Relaxed point defects in Sn3GeO8 (Immm)

Each is one defect in a periodic cell, named by the atoms that it adds and removes. Nearby atoms may have rearranged, and its site needn't be the most stable one. Unless it was free, the lattice is the bulk crystal's, which may come from another functional.

P in place of one Sn atom (Ge8O64PSn23, charge +1), loosely relaxed in r2SCAN:
96
Lattice="6.2385 6.609 -6.627 6.2385 6.609 6.627 6.2385 -6.609 -6.627" pbc="T T T"
O 12.49 1.344 -9.971
Sn 9.347 -3.308 -9.866
Sn 10.917 -0.005 -9.947
O 9.371 1.305 -9.944
O 13.929 3.303 -8.783
O 11.035 3.303 -8.715
O 10.772 -0.063 -7.862
O 7.907 0.033 -7.883
Sn 6.274 -6.57 -6.63
O 6.507 -4.479 -6.629
P 7.79 -3.308 -6.626
O 6.507 -2.137 -6.628
O 9.079 -2.128 -6.631
Sn 6.273 -0.046 -6.63
Ge 9.324 0.053 -6.631
O 9.366 1.977 -6.63
O 12.495 1.99 -6.631
Sn 7.773 3.302 -6.63
Sn 10.94 3.302 -6.629
Sn 14.05 3.302 -6.629
O 9.366 4.627 -6.629
O 12.495 4.613 -6.63
O 15.601 4.657 -6.631
Ge 9.324 6.551 -6.63
O 10.771 -0.063 -5.399
O 7.909 0.033 -5.377
O 7.909 6.571 -5.377
O 14.147 6.631 -5.393
O 10.772 6.667 -5.399
O 17.087 6.674 -5.396
O 7.737 -3.307 -4.791
O 4.804 -3.308 -4.588
O 7.688 3.301 -4.559
O 4.771 3.301 -4.538
O 11.035 3.301 -4.544
O 13.928 3.302 -4.478
Ge 6.238 -3.307 -3.361
Sn 9.348 -3.307 -3.393
O 3.133 -1.311 -3.318
O 6.252 -1.349 -3.346
O 9.355 -1.304 -3.3
Sn 4.679 0 -3.319
Sn 7.808 0.009 -3.305
Sn 10.918 -0.005 -3.315
O 6.235 1.34 -3.3
O 9.372 1.305 -3.315
O 12.491 1.344 -3.288
Ge 6.232 3.302 -3.318
Sn 9.358 3.302 -3.314
Ge 12.478 3.302 -3.268
O 6.236 5.263 -3.3
O 9.371 5.299 -3.316
O 12.49 5.261 -3.289
O 15.593 5.305 -3.334
Sn 7.808 6.595 -3.305
Sn 10.917 6.609 -3.315
Sn 14.047 6.618 -3.329
O 9.354 7.908 -3.299
O 12.474 7.95 -3.334
O 7.69 3.303 -2.071
O 11.011 9.911 -2.095
O 13.927 9.912 -2.073
O 4.771 3.302 -2.044
O 11.043 3.302 -2.042
O 13.97 3.303 -1.846
O 1.67 -0.041 -1.256
O 7.908 0.021 -1.242
O 4.533 0.057 -1.235
O 10.848 0.064 -1.238
O 10.848 6.538 -1.237
O 7.907 6.58 -1.242
Sn 6.23 0.018 -0.003
Ge 9.37 0.031 -0.004
O 6.193 2.013 -0.004
O 9.391 1.979 -0.003
O 2.842 2.122 -0.005
Sn 4.595 3.301 -0.003
Sn 7.781 3.302 -0.003
Sn 11 3.301 -0.002
O 6.193 4.59 -0.003
O 9.391 4.624 -0.003
Sn 6.231 6.585 -0.003
Ge 9.369 6.572 -0.003
O 9.362 8.555 -0.004
O 12.467 8.586 -0.003
Sn 10.926 9.91 -0.003
O 12.467 11.234 -0.002
O 10.848 6.539 1.231
O 7.908 6.581 1.235
O 4.771 3.301 2.038
O 7.69 3.302 2.064
Ge 6.233 3.302 3.311
Sn 9.357 3.302 3.309
O 6.235 5.263 3.292
Sn 7.808 6.595 3.299
O 9.354 7.908 3.294

P in place of one Sn atom (Ge8O64PSn23, charge -1), loosely relaxed in r2SCAN:
96
Lattice="6.2385 6.609 -6.627 6.2385 6.609 6.627 6.2385 -6.609 -6.627" pbc="T T T"
O 9.358 -1.304 -9.924
Sn 10.925 0 -9.929
O 12.481 1.332 -9.93
Ge 12.5 3.302 -9.934
O 11.032 3.302 -8.705
O 13.952 3.303 -8.644
O 7.902 0.035 -7.879
O 10.858 0.087 -7.884
P 7.539 -3.307 -6.842
O 6.338 -4.495 -6.707
O 6.338 -2.119 -6.705
O 9.408 -1.852 -6.687
Sn 6.279 -0.023 -6.625
Ge 9.394 -0.017 -6.628
O 6.245 1.991 -6.624
O 9.368 1.963 -6.622
O 12.501 2.003 -6.584
Sn 7.803 3.302 -6.63
Sn 10.941 3.302 -6.631
Sn 14.057 3.302 -6.594
O 6.245 4.613 -6.621
O 9.368 4.641 -6.621
O 12.501 4.601 -6.582
O 15.624 4.66 -6.59
Sn 12.487 6.61 -6.622
Ge 15.61 6.613 -6.619
O 7.905 0.014 -5.378
O 10.847 0.057 -5.359
O 10.848 6.549 -5.359
O 7.906 6.592 -5.377
O 14.156 6.609 -5.373
O 17.089 6.672 -5.384
O 4.78 -3.309 -4.573
O 4.773 3.3 -4.551
O 7.685 3.3 -4.558
O 7.63 -3.307 -4.536
O 11.01 3.3 -4.548
O 13.947 3.302 -4.493
Sn 9.308 -3.307 -3.361
O 6.242 -1.338 -3.305
O 9.367 -1.297 -3.295
Sn 4.685 -0.007 -3.302
Sn 7.803 -0.01 -3.313
Sn 10.916 0.004 -3.309
O 3.119 1.298 -3.296
O 6.241 1.346 -3.312
O 9.352 1.304 -3.296
O 12.486 1.347 -3.28
Sn 3.127 3.302 -3.257
Ge 6.228 3.301 -3.313
Sn 9.334 3.302 -3.311
Ge 12.441 3.302 -3.313
O 6.242 5.256 -3.314
O 9.353 5.299 -3.299
O 12.485 5.256 -3.281
Sn 7.803 6.612 -3.313
Sn 10.917 6.599 -3.309
Sn 14.041 6.617 -3.307
O 9.367 7.9 -3.293
O 15.6 7.912 -3.326
O 12.472 7.952 -3.308
Ge 12.452 9.911 -3.309
O 4.787 3.302 -2.065
O 7.679 3.303 -2.063
O 10.994 3.302 -2.053
O 10.997 9.911 -2.072
O 13.928 9.912 -2.071
O 13.862 3.303 -1.956
O 4.619 -0.094 -1.257
O 1.664 -0.044 -1.251
O 7.918 -0.006 -1.235
O 10.841 0.044 -1.228
O 7.918 6.607 -1.235
O 10.84 6.559 -1.228
O 3.17 1.847 -0.061
Sn 0.041 0.018 0.002
Ge 3.156 0.011 -0.001
O 6.196 2.003 0.005
O 9.328 1.961 0.005
Sn 4.564 3.302 0.014
Sn 7.737 3.303 0.006
Sn 10.867 3.302 0.012
O 6.196 4.6 0.008
O 9.328 4.644 0.007
Sn 6.248 6.602 0.005
Ge 9.371 6.6 0.008
O 9.385 8.553 0.036
Sn 10.939 9.911 -0.003
O 10.85 6.543 1.243
O 7.917 6.605 1.255
O 4.764 3.3 2.079
O 7.677 3.3 2.075
Sn 9.354 3.302 3.31
O 6.233 5.26 3.317
O 9.361 5.3 3.298
Sn 7.803 6.594 3.32

P in place of one Sn atom (Ge8O64PSn23, charge +1), loosely relaxed in HSE06:
96
Lattice="6.2385 6.609 -6.627 6.2385 6.609 6.627 6.2385 -6.609 -6.627" pbc="T T T"
O 12.488 1.339 -9.972
Sn 9.345 -3.307 -9.86
Sn 10.915 -0.006 -9.947
O 9.369 1.304 -9.946
O 13.928 3.303 -8.789
O 11.033 3.302 -8.718
O 10.776 -0.051 -7.859
O 7.91 0.037 -7.88
O 6.518 -4.474 -6.629
P 7.799 -3.307 -6.627
O 6.518 -2.141 -6.629
O 9.074 -2.133 -6.632
Sn 6.276 -0.043 -6.63
Ge 9.327 0.066 -6.63
O 9.365 1.984 -6.63
O 12.493 1.991 -6.631
Sn 7.771 3.302 -6.63
Sn 10.94 3.302 -6.629
Sn 14.045 3.302 -6.63
O 9.365 4.619 -6.63
O 12.493 4.613 -6.63
O 15.596 4.648 -6.631
Ge 9.327 6.536 -6.63
O 10.776 -0.051 -5.401
O 7.91 0.037 -5.38
O 7.909 6.566 -5.38
O 14.146 6.629 -5.393
O 10.775 6.655 -5.401
O 17.089 6.671 -5.398
O 7.736 -3.307 -4.795
O 4.805 -3.308 -4.59
O 7.691 3.302 -4.558
O 4.77 3.301 -4.535
O 11.036 3.301 -4.541
O 13.93 3.301 -4.472
Ge 6.239 -3.307 -3.364
Sn 9.346 -3.307 -3.4
O 3.131 -1.31 -3.32
O 6.249 -1.344 -3.346
O 9.354 -1.302 -3.306
Sn 4.676 0 -3.32
Sn 7.807 0.006 -3.305
Sn 10.915 -0.006 -3.313
O 6.235 1.333 -3.299
O 9.37 1.304 -3.313
O 12.488 1.338 -3.288
Ge 6.232 3.302 -3.319
Sn 9.357 3.302 -3.314
Ge 12.481 3.301 -3.266
O 6.234 5.271 -3.3
O 9.369 5.299 -3.314
O 12.488 5.266 -3.289
O 15.593 5.307 -3.328
Sn 7.807 6.597 -3.305
Sn 10.915 6.609 -3.313
Sn 14.046 6.615 -3.328
O 9.354 7.906 -3.305
O 12.473 7.942 -3.334
O 7.691 3.302 -2.072
O 11.008 9.911 -2.098
O 13.929 9.911 -2.075
O 4.769 3.301 -2.043
O 11.044 3.301 -2.043
O 13.973 3.302 -1.843
O 1.671 -0.044 -1.253
O 4.537 0.046 -1.233
O 7.907 0.02 -1.241
O 10.851 0.061 -1.236
O 10.851 6.542 -1.235
O 7.907 6.582 -1.241
Sn 0.037 0.037 -0.004
Sn 6.233 0.023 -0.003
Ge 9.37 0.032 -0.003
O 6.19 2.016 -0.003
O 9.396 1.984 -0.003
O 2.835 2.126 -0.004
Sn 4.583 3.301 -0.003
Sn 7.781 3.302 -0.003
Sn 11.009 3.301 -0.003
O 6.19 4.588 -0.004
O 9.396 4.619 -0.003
Sn 6.233 6.58 -0.003
Ge 9.37 6.571 -0.003
O 9.357 8.564 -0.004
O 12.468 8.592 -0.003
Sn 10.925 9.911 -0.003
O 12.468 11.23 -0.003
O 10.851 6.542 1.23
O 7.907 6.583 1.234
O 4.769 3.302 2.037
O 7.69 3.302 2.065
Ge 6.231 3.302 3.312
Sn 9.356 3.302 3.308
O 6.234 5.27 3.293
Sn 7.807 6.597 3.299
O 9.354 7.906 3.299

P in place of one Sn atom (Ge8O64PSn23, atomic moments summing to 0.9 μB), loosely relaxed in HSE06:
96
Lattice="6.2385 6.609 -6.627 6.2385 6.609 6.627 6.2385 -6.609 -6.627" pbc="T T T"
O 12.488 1.343 -9.972
Sn 9.345 -3.307 -9.86
Sn 10.915 -0.007 -9.947
O 9.369 1.305 -9.946
O 13.932 3.303 -8.786
O 11.029 3.302 -8.716
O 10.776 -0.051 -7.862
O 7.907 0.032 -7.882
O 6.519 -4.472 -6.629
P 7.8 -3.308 -6.627
O 6.518 -2.143 -6.63
O 9.076 -2.131 -6.631
Sn 6.276 -0.046 -6.63
Ge 9.325 0.06 -6.63
O 9.363 1.979 -6.63
O 12.491 1.99 -6.63
Sn 7.772 3.302 -6.63
Sn 10.936 3.302 -6.629
Sn 14.047 3.302 -6.63
O 9.363 4.625 -6.631
O 12.49 4.613 -6.631
O 15.601 4.655 -6.631
Ge 9.325 6.544 -6.63
O 10.775 -0.051 -5.398
O 7.907 0.031 -5.378
O 7.907 6.572 -5.378
O 14.142 6.627 -5.391
O 10.775 6.654 -5.399
O 17.093 6.667 -5.395
O 7.74 -3.307 -4.801
O 4.803 -3.308 -4.59
O 7.693 3.302 -4.561
O 4.768 3.301 -4.538
O 11.03 3.301 -4.544
O 13.933 3.301 -4.476
Ge 6.238 -3.307 -3.362
Sn 9.345 -3.307 -3.399
O 3.131 -1.311 -3.319
O 6.249 -1.348 -3.345
O 9.354 -1.304 -3.307
Sn 4.676 0.001 -3.319
Sn 7.808 0.006 -3.305
Sn 10.915 -0.007 -3.314
O 6.236 1.339 -3.302
O 9.369 1.305 -3.314
O 12.488 1.342 -3.289
Ge 6.232 3.302 -3.319
Sn 9.356 3.302 -3.314
Ge 12.48 3.302 -3.269
O 6.236 5.264 -3.302
O 9.369 5.299 -3.314
O 12.487 5.261 -3.29
O 15.593 5.305 -3.326
Sn 7.807 6.598 -3.305
Sn 10.915 6.61 -3.314
Sn 14.046 6.615 -3.328
O 9.354 7.908 -3.307
O 12.475 7.949 -3.332
Ge 12.47 9.911 -3.314
O 7.693 3.301 -2.07
O 11.007 9.911 -2.095
O 13.931 9.911 -2.072
O 4.767 3.301 -2.042
O 11.042 3.301 -2.042
O 13.977 3.302 -1.836
O 1.668 -0.038 -1.255
O 4.536 0.047 -1.235
O 7.904 0.018 -1.243
O 10.854 0.058 -1.239
O 10.854 6.546 -1.238
O 7.904 6.585 -1.243
Sn 0.037 0.04 -0.003
Sn 6.23 0.021 -0.003
Ge 9.37 0.03 -0.003
O 6.19 2.016 -0.003
O 9.395 1.978 -0.003
O 2.838 2.124 -0.004
Sn 4.583 3.302 -0.003
Sn 7.783 3.301 -0.003
Sn 11.008 3.301 -0.003
O 6.19 4.587 -0.004
O 9.395 4.625 -0.003
Sn 6.23 6.582 -0.003
Ge 9.37 6.573 -0.003
O 9.363 8.557 -0.003
O 12.47 8.589 -0.003
Sn 10.927 9.91 -0.003
O 12.47 11.232 -0.003
O 10.855 6.545 1.232
O 7.904 6.585 1.237
O 4.766 3.302 2.036
O 7.692 3.303 2.064
Sn 9.355 3.302 3.309
O 6.236 5.264 3.295
Sn 7.808 6.598 3.299
O 9.354 7.908 3.301

P in place of one Sn atom (Ge8O64PSn23, charge -1), loosely relaxed in HSE06:
96
Lattice="6.2385 6.609 -6.627 6.2385 6.609 6.627 6.2385 -6.609 -6.627" pbc="T T T"
O 9.358 -1.306 -9.922
Sn 10.923 0.003 -9.927
O 12.48 1.323 -9.925
Ge 12.505 3.302 -9.918
O 11.031 3.302 -8.705
O 13.956 3.302 -8.62
O 7.903 0.028 -7.878
O 10.869 0.114 -7.886
P 7.502 -3.307 -6.893
O 9.478 -1.824 -6.686
Sn 6.283 -0.022 -6.627
Ge 9.408 -0.022 -6.627
O 6.245 1.993 -6.623
O 9.366 1.968 -6.622
O 12.501 2.008 -6.578
Sn 7.804 3.302 -6.63
Sn 10.934 3.301 -6.633
Sn 14.058 3.301 -6.586
O 6.245 4.61 -6.623
O 9.366 4.635 -6.622
O 12.501 4.595 -6.578
O 15.624 4.654 -6.583
Sn 12.49 6.607 -6.621
Ge 15.61 6.611 -6.618
O 7.904 0.006 -5.38
O 10.858 0.082 -5.355
O 10.859 6.521 -5.355
O 7.904 6.596 -5.38
O 14.157 6.604 -5.371
O 17.092 6.672 -5.386
O 4.774 -3.308 -4.57
O 4.774 3.302 -4.552
O 7.682 3.303 -4.558
O 11.004 3.302 -4.551
O 7.625 -3.307 -4.485
O 13.945 3.302 -4.493
Sn 9.304 -3.307 -3.354
O 6.241 -1.329 -3.299
O 9.368 -1.294 -3.293
Sn 4.685 -0.007 -3.299
Sn 7.802 -0.011 -3.315
Sn 10.915 0.005 -3.31
O 3.119 1.3 -3.296
O 6.24 1.341 -3.314
O 9.349 1.303 -3.298
O 12.482 1.343 -3.286
Sn 3.126 3.302 -3.263
Ge 6.224 3.302 -3.313
Sn 9.328 3.302 -3.313
Ge 12.428 3.302 -3.324
O 6.24 5.263 -3.313
O 9.349 5.3 -3.298
O 12.481 5.262 -3.286
Sn 7.803 6.614 -3.315
Sn 10.915 6.599 -3.31
Sn 14.04 6.616 -3.306
O 9.368 7.898 -3.293
O 12.471 7.944 -3.306
O 15.598 7.911 -3.327
Ge 12.45 9.911 -3.307
O 4.782 3.302 -2.07
O 7.676 3.302 -2.066
O 10.979 3.302 -2.063
O 10.999 9.911 -2.068
O 13.927 9.911 -2.072
O 13.829 3.303 -1.988
O 4.631 -0.121 -1.259
O 1.665 -0.035 -1.251
O 7.921 -0.007 -1.232
O 10.842 0.039 -1.226
O 7.921 6.61 -1.232
O 10.842 6.564 -1.226
O 3.241 1.817 -0.059
O 12.548 2.114 -0.11
O 12.548 4.49 -0.109
Sn 0.044 0.016 0
Ge 3.17 0.016 0
O 6.203 1.998 0.008
O 9.325 1.965 0.007
Sn 4.567 3.301 0.018
Sn 7.728 3.301 0.007
Sn 10.858 3.302 0.013
O 6.203 4.604 0.009
O 9.325 4.638 0.008
Sn 6.251 6.605 0.007
Ge 9.372 6.601 0.009
O 9.386 8.557 0.044
Sn 10.935 9.91 -0.002
O 10.854 6.541 1.242
O 7.919 6.607 1.256
O 4.763 3.301 2.087
O 7.678 3.301 2.079
Sn 9.354 3.302 3.309
O 6.233 5.268 3.32
O 9.359 5.303 3.3
Sn 7.8 6.597 3.322

Sb in place of one Sn atom (Ge8O64SbSn23, charge +1), loosely relaxed in HSE06:
96
Lattice="6.2385 6.609 -6.627 6.2385 6.609 6.627 6.2385 -6.609 -6.627" pbc="T T T"
Sn 10.925 0 -9.916
O 12.479 1.34 -9.938
O 11.02 3.307 -8.7
O 13.936 3.308 -8.7
O 7.903 -0.001 -7.87
O 10.81 -0.001 -7.865
O 6.24 -4.665 -6.628
Sn 7.802 -3.301 -6.628
O 6.24 -2.02 -6.628
O 9.362 -1.972 -6.628
Sn 6.24 0 -6.628
Ge 9.357 -0.001 -6.628
O 6.239 2.02 -6.629
O 9.361 1.97 -6.628
O 12.478 2.003 -6.629
Sn 7.802 3.3 -6.629
Sn 10.922 3.307 -6.629
Sn 14.033 3.307 -6.629
O 12.478 4.611 -6.629
O 9.346 4.659 -6.63
O 15.61 4.659 -6.628
Sb 6.241 6.609 -6.626
O 7.903 -0.001 -5.387
O 10.811 0 -5.392
O 7.826 6.608 -5.407
O 10.802 6.608 -5.387
O 14.154 6.608 -5.386
O 17.131 6.609 -5.408
O 4.787 -3.307 -4.563
O 7.692 -3.307 -4.563
O 4.787 3.306 -4.563
O 7.692 3.307 -4.564
O 11.02 3.307 -4.558
O 13.935 3.307 -4.557
Sn 3.12 -3.306 -3.315
Ge 6.24 -3.299 -3.313
O 3.111 -1.298 -3.293
O 6.24 -1.337 -3.313
O 9.369 -1.298 -3.293
Sn 4.674 0 -3.317
Sn 7.805 0 -3.316
Sn 10.922 0 -3.341
O 3.111 1.297 -3.293
O 6.24 1.336 -3.313
O 9.369 1.297 -3.293
O 12.478 1.339 -3.318
Ge 6.24 3.298 -3.312
Sn 9.358 3.304 -3.316
Ge 12.478 3.309 -3.318
O 6.24 5.269 -3.311
O 9.349 5.311 -3.337
O 12.477 5.272 -3.317
O 15.607 5.312 -3.338
Sn 7.794 6.608 -3.29
Sn 10.913 6.609 -3.315
Sn 14.042 6.608 -3.314
O 9.349 7.906 -3.338
O 12.478 7.945 -3.317
O 15.607 7.905 -3.337
Ge 12.478 9.907 -3.318
O 4.781 3.3 -2.073
O 7.698 3.301 -2.073
O 11.025 3.301 -2.067
O 13.93 3.302 -2.067
O 11.025 9.915 -2.067
O 13.93 9.916 -2.067
O 1.586 0 -1.223
O 4.564 0 -1.244
O 7.916 -0.001 -1.244
O 10.895 -0.001 -1.222
O 7.907 6.608 -1.238
O 10.814 6.609 -1.243
Ge 3.128 0 -0.002
Sn 6.24 -0.001 -0.002
Ge 9.351 -0.001 -0.001
O 3.108 1.95 -0.001
O 9.372 1.949 -0.001
O 6.24 1.996 -0.002
Sn 4.686 3.3 -0.002
Sn 7.793 3.3 -0.002
Sn 10.917 3.307 -0.001
O 6.24 4.605 -0.002
O 9.356 4.637 -0.002
Sn 6.239 6.609 -0.002
Ge 9.36 6.608 -0.001
O 9.356 8.579 -0.002
Sn 10.915 9.909 -0.001
O 12.477 11.273 -0.003
O 7.906 6.608 1.235
O 10.814 6.609 1.24
O 4.782 3.301 2.069
O 7.697 3.301 2.07
Sn 3.12 3.304 3.312
O 6.239 5.27 3.309
Sn 7.795 6.609 3.285
Sn 9.358 9.913 3.311

Sb in place of one Sn atom (Ge8O64SbSn23, atomic moments summing to 0.9 μB), loosely relaxed in HSE06:
96
Lattice="6.2385 6.609 -6.627 6.2385 6.609 6.627 6.2385 -6.609 -6.627" pbc="T T T"
Sn 10.927 0 -9.92
O 12.478 1.345 -9.938
O 11.019 3.306 -8.697
O 13.937 3.307 -8.697
O 7.903 -0.001 -7.873
O 10.814 -0.001 -7.868
O 6.24 -4.658 -6.628
Sn 7.803 -3.3 -6.628
O 6.24 -2.015 -6.629
O 9.362 -1.965 -6.629
Sn 6.24 0 -6.628
Ge 9.358 -0.001 -6.628
O 6.24 2.014 -6.629
O 9.361 1.963 -6.629
O 12.478 2.003 -6.629
Sn 7.804 3.299 -6.628
Sn 10.919 3.307 -6.629
Sn 14.037 3.307 -6.629
O 12.478 4.609 -6.629
O 6.239 4.656 -6.629
O 9.348 4.66 -6.629
O 15.608 4.66 -6.628
O 7.903 -0.001 -5.384
O 10.814 0 -5.389
O 7.833 6.609 -5.402
O 10.809 6.609 -5.384
O 14.147 6.608 -5.384
O 17.123 6.609 -5.402
O 4.784 -3.307 -4.564
O 7.695 -3.306 -4.564
O 4.785 3.305 -4.564
O 7.694 3.306 -4.564
O 11.019 3.306 -4.56
O 13.937 3.306 -4.56
Sn 3.12 -3.305 -3.315
Ge 6.24 -3.3 -3.313
O 3.112 -1.299 -3.296
O 6.24 -1.341 -3.314
O 9.367 -1.299 -3.296
Sn 4.677 0 -3.316
Sn 7.802 -0.001 -3.316
Sn 10.924 0 -3.337
O 3.112 1.298 -3.296
O 6.24 1.34 -3.314
O 9.367 1.298 -3.295
O 12.478 1.344 -3.319
Sn 3.12 3.304 -3.316
Ge 6.24 3.299 -3.313
Sn 9.358 3.304 -3.316
Ge 12.478 3.309 -3.317
O 6.239 5.263 -3.311
O 9.35 5.311 -3.335
O 12.478 5.267 -3.316
O 15.606 5.311 -3.335
Sn 7.791 6.608 -3.294
Sn 10.916 6.609 -3.315
Sn 14.039 6.608 -3.314
O 9.35 7.906 -3.335
O 12.478 7.95 -3.316
O 15.605 7.906 -3.335
Ge 12.478 9.908 -3.318
O 4.78 3.301 -2.07
O 7.699 3.302 -2.07
O 11.023 3.302 -2.066
O 13.933 3.303 -2.066
O 11.023 9.914 -2.066
O 13.933 9.915 -2.066
O 1.594 -0.001 -1.228
O 4.571 0 -1.246
O 7.908 -0.001 -1.247
O 10.885 -0.001 -1.227
O 7.904 6.608 -1.241
O 10.814 6.608 -1.246
Sb 0.002 0 0
Ge 3.131 0 -0.002
Sn 6.24 -0.001 -0.001
Ge 9.347 -0.001 -0.002
O 3.11 1.948 -0.002
O 9.37 1.948 -0.001
O 6.24 1.998 -0.002
Sn 4.683 3.3 -0.002
Sn 7.797 3.3 -0.002
Sn 10.915 3.309 -0.001
O 6.24 4.605 -0.002
O 9.356 4.644 -0.002
Sn 6.239 6.609 -0.002
Ge 9.359 6.608 -0.001
O 9.356 8.572 -0.002
Sn 10.913 9.908 -0.002
O 7.903 6.608 1.238
O 10.814 6.609 1.243
O 4.78 3.301 2.067
O 7.699 3.302 2.067
Sn 3.12 3.303 3.312
O 6.239 5.264 3.308
Sn 7.793 6.609 3.29

Mo in place of one Sn atom (Ge8MoO64Sn23), loosely relaxed in r2SCAN:
96
Lattice="6.2385 6.609 -6.627 6.2385 6.609 6.627 6.2385 -6.609 -6.627" pbc="T T T"
Sn 10.921 -0.001 -9.966
O 12.478 1.347 -9.922
Ge 12.478 3.3 -9.938
O 11.023 3.308 -8.7
O 13.934 3.308 -8.7
O 7.9 -0.002 -7.872
O 10.812 -0.001 -7.88
O 6.24 -4.676 -6.629
Sn 7.803 -3.306 -6.628
O 6.24 -2.019 -6.627
O 9.358 -1.955 -6.627
Sn 6.239 -0.001 -6.629
Ge 9.365 0 -6.628
O 9.358 1.955 -6.629
O 12.478 1.997 -6.63
Sn 7.801 3.305 -6.629
Sn 10.925 3.296 -6.629
Sn 14.032 3.297 -6.629
O 9.363 4.633 -6.628
O 12.478 4.604 -6.627
O 15.594 4.633 -6.627
O 6.239 4.675 -6.628
O 7.901 0.001 -5.385
O 10.812 0.001 -5.376
O 7.884 6.61 -5.418
O 10.826 6.61 -5.379
O 14.131 6.609 -5.379
O 17.072 6.609 -5.417
O 4.791 -3.321 -4.566
O 7.687 -3.32 -4.566
O 4.79 3.316 -4.566
O 7.688 3.318 -4.566
O 11.022 3.305 -4.557
O 13.933 3.306 -4.557
Sn 3.12 -3.305 -3.315
O 3.119 -1.304 -3.306
O 6.239 -1.349 -3.325
O 9.36 -1.304 -3.306
Sn 4.678 0 -3.318
Sn 7.801 -0.001 -3.318
Sn 10.922 -0.001 -3.291
O 3.119 1.303 -3.303
O 6.239 1.347 -3.323
O 9.36 1.303 -3.303
O 12.478 1.347 -3.332
Sn 3.12 3.304 -3.314
Ge 6.239 3.308 -3.311
Sn 9.359 3.304 -3.315
Ge 12.478 3.3 -3.319
O 6.239 5.261 -3.297
O 9.358 5.305 -3.327
O 12.478 5.26 -3.307
O 15.598 5.305 -3.327
Sn 7.796 6.609 -3.339
Sn 10.917 6.609 -3.313
Sn 14.04 6.608 -3.313
O 9.358 7.912 -3.325
O 15.598 7.912 -3.324
O 12.478 7.956 -3.305
O 4.785 3.302 -2.073
O 7.694 3.303 -2.073
O 11.03 3.29 -2.064
O 13.927 3.292 -2.064
O 11.029 9.928 -2.065
O 13.927 9.928 -2.064
O 4.587 -0.002 -1.251
O 7.892 -0.002 -1.251
O 7.905 6.607 -1.253
O 1.645 -0.002 -1.213
O 10.833 -0.002 -1.212
O 10.816 6.608 -1.245
Mo 0.002 0 -0.001
Ge 3.135 -0.001 -0.002
Sn 6.24 -0.001 -0.002
Ge 9.345 -0.001 -0.001
O 3.124 1.974 -0.002
O 6.24 2.004 -0.003
O 9.355 1.974 -0.002
Sn 4.685 3.311 -0.002
Sn 7.795 3.311 -0.002
Sn 10.915 3.302 -0.002
O 6.24 4.609 0
O 9.36 4.653 -0.001
Sn 6.239 6.608 -0.001
Ge 9.352 6.609 -0.002
O 9.359 8.564 -0.003
O 12.478 8.626 -0.003
Sn 10.917 9.914 -0.002
O 10.817 6.61 1.242
O 7.905 6.609 1.25
O 4.784 3.3 2.07
O 7.694 3.3 2.07
Sn 3.12 3.304 3.311
Ge 6.24 3.307 3.308
O 6.24 5.261 3.293
Sn 7.796 6.608 3.336

Mo in place of one Sn atom (Ge8MoO64Sn23, charge +1, atomic moments summing to 0.9 μB), loosely relaxed in r2SCAN:
96
Lattice="6.2385 6.609 -6.627 6.2385 6.609 6.627 6.2385 -6.609 -6.627" pbc="T T T"
Sn 10.924 0.002 -9.932
O 12.478 1.348 -9.932
O 11.023 3.313 -8.702
O 13.935 3.314 -8.702
O 7.904 0.001 -7.872
O 10.809 0.001 -7.872
Sn 7.805 -3.299 -6.63
O 6.24 -2.018 -6.63
O 9.362 -1.963 -6.629
Sn 6.24 0.002 -6.63
Ge 9.362 0.002 -6.63
O 9.363 1.967 -6.63
O 12.478 2.004 -6.631
Sn 7.805 3.302 -6.631
Sn 10.926 3.31 -6.631
Sn 14.031 3.309 -6.631
O 12.479 4.614 -6.63
O 9.348 4.662 -6.63
O 15.609 4.662 -6.63
O 7.904 0.003 -5.388
O 10.809 0.003 -5.388
O 7.842 6.612 -5.421
O 10.811 6.612 -5.384
O 14.147 6.612 -5.385
O 17.115 6.612 -5.42
O 4.792 -3.319 -4.57
O 7.688 -3.318 -4.57
O 4.792 3.32 -4.571
O 7.687 3.322 -4.571
O 11.022 3.312 -4.559
O 13.934 3.312 -4.559
Ge 6.24 -3.301 -3.314
O 3.113 -1.299 -3.296
O 6.24 -1.342 -3.323
O 9.367 -1.299 -3.296
Sn 4.675 0.003 -3.319
Sn 7.805 0.002 -3.319
Sn 10.924 0.002 -3.326
O 3.113 1.303 -3.293
O 6.24 1.346 -3.321
O 9.367 1.303 -3.294
O 12.479 1.348 -3.327
Sn 3.121 3.306 -3.316
Ge 6.24 3.305 -3.314
Sn 9.359 3.306 -3.316
Ge 12.478 3.308 -3.32
O 6.24 5.265 -3.307
O 9.351 5.31 -3.339
O 12.479 5.267 -3.312
O 15.606 5.31 -3.34
Sn 7.794 6.611 -3.306
Sn 10.913 6.611 -3.316
Sn 14.044 6.611 -3.315
O 9.351 7.912 -3.338
O 15.606 7.912 -3.338
O 12.479 7.955 -3.311
O 4.785 3.303 -2.074
O 7.695 3.302 -2.075
O 11.03 3.292 -2.064
O 13.927 3.293 -2.064
O 11.031 9.931 -2.064
O 13.927 9.932 -2.064
O 1.603 0.001 -1.213
O 4.572 0.001 -1.25
O 7.907 0.001 -1.25
O 10.876 0.001 -1.212
O 7.909 6.61 -1.245
O 10.813 6.611 -1.245
Ge 3.137 0.002 -0.004
Sn 6.24 0.003 -0.003
Ge 9.343 0.002 -0.004
O 12.479 1.918 -0.004
O 3.109 1.951 -0.004
O 6.24 2.001 -0.005
O 9.371 1.951 -0.004
Sn 4.686 3.304 -0.004
Sn 7.795 3.304 -0.004
Sn 10.915 3.31 -0.004
O 6.24 4.609 -0.002
O 9.358 4.646 -0.002
Sn 6.24 6.611 -0.003
Ge 9.356 6.611 -0.002
O 9.356 8.576 -0.004
O 12.479 8.631 -0.005
Sn 10.914 9.91 -0.004
O 12.478 11.305 -0.003
O 7.909 6.611 1.239
O 10.814 6.613 1.239
O 4.784 3.3 2.067
O 7.695 3.301 2.067
Sn 3.121 3.306 3.31
Ge 6.24 3.305 3.306
Sn 9.359 3.306 3.31
O 6.24 5.265 3.299
Sn 7.795 6.611 3.3
Mo 6.24 6.611 6.624
